Relaxed structures from a DFT study of perovskite SrTiO3 with 4 Ca for Sr in 8 formula units; one quasi-random cell, (001) film clamped to the lattice of SrRuO3

They can include metastable forms, forms that only their symmetry keeps from distorting, and reference structures, such as a clean host or a free molecule. Many lattices were held, and may come from another functional. Learned potentials proposed many of the starting structures, and made any amorphous part.

A crystal, started in the perovskite structure (CaSrTi2O6), relaxed in PBEsol while clamped as a (001) film:
{"group": "Pm", "cell": {"a": 7.8, "b": 7.631, "c": 7.8, "beta": 90.0}, "sites": [["Ca", "1a", 0.4959, 0, 0.503], ["Ca", "1a", 0.9449, 0, 0.5004], ["Ca", "1b", 0.4496, 0.5, 0.003], ["Ca", "1b", 0.4979, 0.5, 0.5331], ["O", "1a", 0.3011, 0, 0.2548], ["O", "1a", 0.3068, 0, 0.7397], ["O", "1a", 0.7201, 0, 0.726], ["O", "1a", 0.7266, 0, 0.2667], ["O", "1b", 0.2302, 0.5, 0.7484], ["O", "1b", 0.2304, 0.5, 0.2406], ["O", "1b", 0.7977, 0.5, 0.2403], ["O", "1b", 0.7982, 0.5, 0.7528], ["O", "2c", 0.0119, 0.2129, 0.7135], ["O", "2c", 0.0142, 0.2156, 0.2853], ["O", "2c", 0.2338, 0.2435, 0.9952], ["O", "2c", 0.3047, 0.2609, 0.4987], ["O", "2c", 0.5094, 0.2844, 0.2108], ["O", "2c", 0.5115, 0.2927, 0.7819], ["O", "2c", 0.7238, 0.2671, 0.4972], ["O", "2c", 0.7872, 0.2338, 0.9974], ["Sr", "1a", 0.0052, 0, 0.0162], ["Sr", "1a", 0.502, 0, 0.0032], ["Sr", "1b", 0.0017, 0.5, 0.0022], ["Sr", "1b", 0.9957, 0.5, 0.501], ["Ti", "2c", 0.2431, 0.2439, 0.7506], ["Ti", "2c", 0.2488, 0.2473, 0.2653], ["Ti", "2c", 0.7366, 0.2574, 0.254], ["Ti", "2c", 0.7424, 0.254, 0.7605]]}

A crystal, started in the perovskite structure (CaSrTi2O6), relaxed in r2SCAN+rVV10 while clamped as a (001) film:
{"group": "Pm", "cell": {"a": 7.819, "b": 7.635, "c": 7.819, "beta": 90.0}, "sites": [["Ca", "1a", 0.4977, 0, 0.5027], ["Ca", "1a", 0.9472, 0, 0.5008], ["Ca", "1b", 0.4521, 0.5, 0.0025], ["Ca", "1b", 0.4987, 0.5, 0.5236], ["O", "1a", 0.3022, 0, 0.2578], ["O", "1a", 0.306, 0, 0.7386], ["O", "1a", 0.7212, 0, 0.7295], ["O", "1a", 0.7257, 0, 0.2657], ["O", "1b", 0.2296, 0.5, 0.7521], ["O", "1b", 0.2299, 0.5, 0.2404], ["O", "1b", 0.7974, 0.5, 0.2431], ["O", "1b", 0.7977, 0.5, 0.7523], ["O", "2c", 0.0124, 0.213, 0.7164], ["O", "2c", 0.014, 0.2152, 0.2835], ["O", "2c", 0.2363, 0.2417, 0.9963], ["O", "2c", 0.3009, 0.2627, 0.4991], ["O", "2c", 0.5098, 0.2866, 0.2155], ["O", "2c", 0.5113, 0.2923, 0.7798], ["O", "2c", 0.7253, 0.2644, 0.498], ["O", "2c", 0.7843, 0.2361, 0.9981], ["Sr", "1a", 0.0033, 0, 0.0112], ["Sr", "1a", 0.5015, 0, 0.0027], ["Sr", "1b", 0.0019, 0.5, 0.0021], ["Sr", "1b", 0.9983, 0.5, 0.5012], ["Ti", "2c", 0.2438, 0.2443, 0.7499], ["Ti", "2c", 0.248, 0.2468, 0.2639], ["Ti", "2c", 0.7372, 0.257, 0.2532], ["Ti", "2c", 0.7414, 0.2547, 0.7592]]}

A crystal, started in the perovskite structure (CaSrTi2O6), relaxed in LDA while clamped as a (001) film:
{"group": "Pm", "cell": {"a": 7.728, "b": 7.555, "c": 7.728, "beta": 90.0}, "sites": [["Ca", "1a", 0.4955, 0, 0.5018], ["Ca", "1a", 0.9435, 0, 0.5003], ["Ca", "1b", 0.4488, 0.5, 0.0028], ["Ca", "1b", 0.4973, 0.5, 0.5294], ["O", "1a", 0.3027, 0, 0.2533], ["O", "1a", 0.3084, 0, 0.7424], ["O", "1a", 0.718, 0, 0.7238], ["O", "1a", 0.7232, 0, 0.2715], ["O", "1b", 0.2285, 0.5, 0.2439], ["O", "1b", 0.2288, 0.5, 0.7469], ["O", "1b", 0.7998, 0.5, 0.2392], ["O", "1b", 0.8, 0.5, 0.7557], ["O", "2c", 0.0112, 0.2114, 0.7148], ["O", "2c", 0.0127, 0.2138, 0.2851], ["O", "2c", 0.2344, 0.2458, 0.9968], ["O", "2c", 0.3052, 0.2588, 0.4996], ["O", "2c", 0.5088, 0.2866, 0.2124], ["O", "2c", 0.5105, 0.2943, 0.782], ["O", "2c", 0.7249, 0.2702, 0.4987], ["O", "2c", 0.786, 0.231, 0.9986], ["Sr", "1a", 0.0074, 0, 0.0129], ["Sr", "1a", 0.5046, 0, 0.0028], ["Sr", "1b", 0.0028, 0.5, 0.0015], ["Sr", "1b", 0.995, 0.5, 0.5007], ["Ti", "2c", 0.2447, 0.2442, 0.7491], ["Ti", "2c", 0.2488, 0.247, 0.2634], ["Ti", "2c", 0.7379, 0.2572, 0.2527], ["Ti", "2c", 0.7426, 0.2542, 0.7586]]}
